Relaxed point defects in CsMgP (P4/nmm)

Each is one defect in a periodic cell, named by the atoms that it adds and removes. Nearby atoms may have rearranged, and its site needn't be the most stable one. Unless it was free, the lattice is the bulk crystal's, which may come from another functional.

One Cs vacancy (Cs35Mg36P36, charge -1), relaxed in r2SCAN+rVV10:
107
Lattice="0 13.5063 -8.4079 13.5063 0 -8.4079 -13.5063 0 -8.4079" pbc="T T T"
Cs -1.01 12.498 -22.12
Cs 3.259 12.498 -22.118
Cs -3.367 10.142 -19.839
Cs 1.124 10.173 -19.82
P -1.137 3.388 -18.207
P -5.628 7.88 -18.164
P -1.128 7.872 -18.176
P 3.378 7.872 -18.176
P -1.159 12.349 -18.185
P 3.409 12.35 -18.184
P -10.12 12.371 -18.207
P -5.636 12.38 -18.176
P 7.886 12.38 -18.176
Mg 1.125 3.381 -16.852
Mg 1.125 12.416 -16.906
Mg -3.367 3.379 -16.802
Mg -5.624 5.625 -16.802
Mg -1.127 5.619 -16.802
Mg 3.377 5.619 -16.802
Mg -7.883 7.883 -16.802
Mg -3.373 7.876 -16.802
Mg 1.125 7.877 -16.812
Mg 5.623 7.877 -16.803
Mg -10.129 10.14 -16.801
Mg -5.631 10.135 -16.802
Mg -1.129 10.134 -16.813
Mg 3.379 10.134 -16.813
Mg 7.881 10.134 -16.803
Mg -7.889 12.38 -16.802
Mg -3.375 12.379 -16.812
Mg 5.624 12.379 -16.812
Mg 10.139 12.381 -16.802
P 1.125 1.127 -15.548
P 1.125 10.133 -15.463
P -3.371 5.623 -15.43
P 1.125 5.613 -15.449
P 5.621 5.623 -15.43
P -7.884 10.136 -15.43
P -3.386 10.122 -15.43
P 5.636 10.122 -15.431
P 10.135 10.136 -15.43
Cs -5.612 3.365 -13.793
Cs 7.863 3.367 -13.794
Cs -10.142 7.896 -13.793
Cs -5.627 7.879 -13.784
Cs -1.113 7.864 -13.794
Cs 3.365 7.864 -13.794
Cs 7.878 7.88 -13.782
Cs 12.391 7.895 -13.794
Cs -5.644 12.394 -13.793
Cs -1.11 12.397 -13.833
Cs 3.361 12.397 -13.835
Cs 7.893 12.392 -13.794
Cs -1.009 3.261 -13.711
Cs 3.261 3.262 -13.712
Cs -7.872 1.126 -11.434
Cs -3.336 1.126 -11.411
Cs 5.586 1.129 -11.412
Cs -12.382 5.636 -11.434
Cs -7.879 5.629 -11.43
Cs -3.365 5.617 -11.43
Cs 1.126 5.588 -11.411
Cs 5.616 5.618 -11.431
Cs 10.128 5.629 -11.43
Cs -7.891 10.143 -11.431
Cs -3.377 10.131 -11.43
Cs 1.125 10.124 -11.433
Cs 5.627 10.13 -11.43
P -10.12 3.388 -9.799
P -5.636 3.38 -9.768
P -1.159 3.411 -9.776
P 3.409 3.411 -9.776
P 7.886 3.38 -9.767
P -5.628 7.88 -9.757
P -1.128 7.887 -9.767
P 3.378 7.888 -9.767
P -1.137 12.371 -9.799
Mg -1.092 1.127 -8.498
Mg 3.342 1.127 -8.497
Mg 1.125 3.343 -8.497
Mg -10.127 1.127 -8.444
Mg -5.631 1.127 -8.404
Mg 7.881 1.126 -8.404
Mg 12.377 1.127 -8.444
Mg -7.889 3.379 -8.394
Mg -3.374 3.381 -8.404
Mg 5.624 3.381 -8.403
Mg -5.631 5.625 -8.395
Mg -1.129 5.626 -8.404
Mg 3.38 5.626 -8.403
Mg -3.374 7.883 -8.395
Mg 1.125 7.883 -8.403
Mg -1.127 10.14 -8.394
Mg 1.125 12.379 -8.444
P -3.375 1.126 -7.054
P 1.125 1.126 -7.066
P 5.626 1.126 -7.054
P 1.125 5.627 -7.054
P -7.895 1.126 -7.041
P 10.146 1.127 -7.041
P -3.386 5.638 -7.022
P 5.636 5.637 -7.021
P 1.125 10.147 -7.041
Cs -1.11 3.362 -5.426
Cs 3.361 3.362 -5.424
Cs -3.384 1.127 -3.026
Cs 1.125 1.126 -3.025

One Mg vacancy (Cs36Mg35P36, charge -2), relaxed in r2SCAN+rVV10:
107
Lattice="0 13.5063 -8.4079 13.5063 0 -8.4079 -13.5063 0 -8.4079" pbc="T T T"
Cs 3.377 12.551 -22.362
Cs -1.136 12.369 -22.212
Cs 1.148 10.16 -19.867
Cs -3.385 10.137 -19.834
P -1.133 3.37 -18.185
P -5.626 7.872 -18.182
P -1.125 7.884 -18.183
P 3.378 7.945 -18.193
P -5.618 12.387 -18.185
P -1.113 12.381 -18.187
P 3.378 12.395 -18.188
P 7.869 12.38 -18.187
Mg 3.378 5.661 -16.862
Mg -1.158 1.125 -16.773
Mg 1.22 3.283 -16.818
Mg -1.099 5.602 -16.818
Mg -3.375 7.878 -16.818
Mg 1.131 7.884 -16.817
Mg 5.625 7.884 -16.817
Mg -1.121 10.132 -16.818
Mg 3.378 10.148 -16.82
Mg 7.877 10.132 -16.817
Mg -5.652 10.155 -16.818
Mg -3.37 12.385 -16.818
Mg 1.131 12.385 -16.817
Mg 5.624 12.385 -16.817
Mg 10.125 12.384 -16.818
Mg -12.287 12.473 -16.817
Mg -7.971 12.474 -16.818
P -3.381 5.628 -15.453
P 1.133 5.636 -15.451
P 5.623 5.636 -15.451
P -7.883 10.121 -15.45
P -3.369 10.128 -15.453
P 10.125 10.128 -15.452
P 0.938 1.125 -15.363
P 1.127 10.14 -15.448
P 5.629 10.14 -15.448
Cs 3.38 3.206 -13.955
Cs -5.657 3.355 -13.768
Cs -1.136 3.386 -13.805
Cs 7.892 3.388 -13.804
Cs -10.128 7.884 -13.8
Cs -5.634 7.887 -13.801
Cs -1.117 7.87 -13.801
Cs 3.378 7.872 -13.8
Cs 7.873 7.87 -13.8
Cs 12.389 7.886 -13.8
Cs -5.614 12.37 -13.805
Cs -1.094 12.402 -13.769
Cs 3.378 12.372 -13.775
Cs 7.849 12.401 -13.768
Cs 1.119 1.126 -11.453
Cs 5.637 1.125 -11.453
Cs 1.148 5.597 -11.459
Cs 5.607 5.597 -11.459
Cs -7.899 10.161 -11.459
Cs -3.381 1.126 -11.427
Cs -12.39 5.64 -11.423
Cs -7.866 5.639 -11.424
Cs -3.383 5.621 -11.427
Cs 10.139 5.62 -11.426
Cs -3.368 10.136 -11.427
Cs 1.115 10.118 -11.423
Cs 5.639 10.118 -11.423
Cs -8.048 1.127 -11.273
P -10.129 3.566 -9.865
P 3.378 12.191 -9.865
P -5.617 3.37 -9.777
P -1.114 3.377 -9.779
P 3.378 3.362 -9.78
P 7.869 3.376 -9.779
P 3.378 7.812 -9.785
P -5.625 7.885 -9.775
P -1.126 7.872 -9.775
P -1.133 12.386 -9.776
Mg 3.378 10.096 -8.454
Mg -5.593 1.125 -8.366
Mg -1.106 1.125 -8.407
Mg 3.378 1.125 -8.409
Mg 7.862 1.125 -8.407
Mg -7.97 3.283 -8.41
Mg -3.37 3.372 -8.41
Mg 1.131 3.372 -8.409
Mg 5.624 3.372 -8.409
Mg 10.126 3.372 -8.41
Mg -5.652 5.602 -8.41
Mg -1.122 5.625 -8.409
Mg 3.378 5.609 -8.412
Mg 7.877 5.624 -8.409
Mg -3.375 7.878 -8.41
Mg 1.131 7.873 -8.409
Mg 5.625 7.873 -8.409
Mg -1.099 10.155 -8.41
P -7.688 1.125 -6.955
P -3.309 1.125 -7.035
P 1.142 1.125 -7.038
P 5.614 1.125 -7.038
P 10.064 1.125 -7.034
P -3.369 5.628 -7.044
P 1.127 5.617 -7.04
P 5.629 5.616 -7.04
P 1.133 10.12 -7.042
Cs -1.093 3.355 -5.36
Cs 3.378 3.385 -5.367
Cs -3.37 1.125 -3.019
Cs 1.297 1.124 -2.865
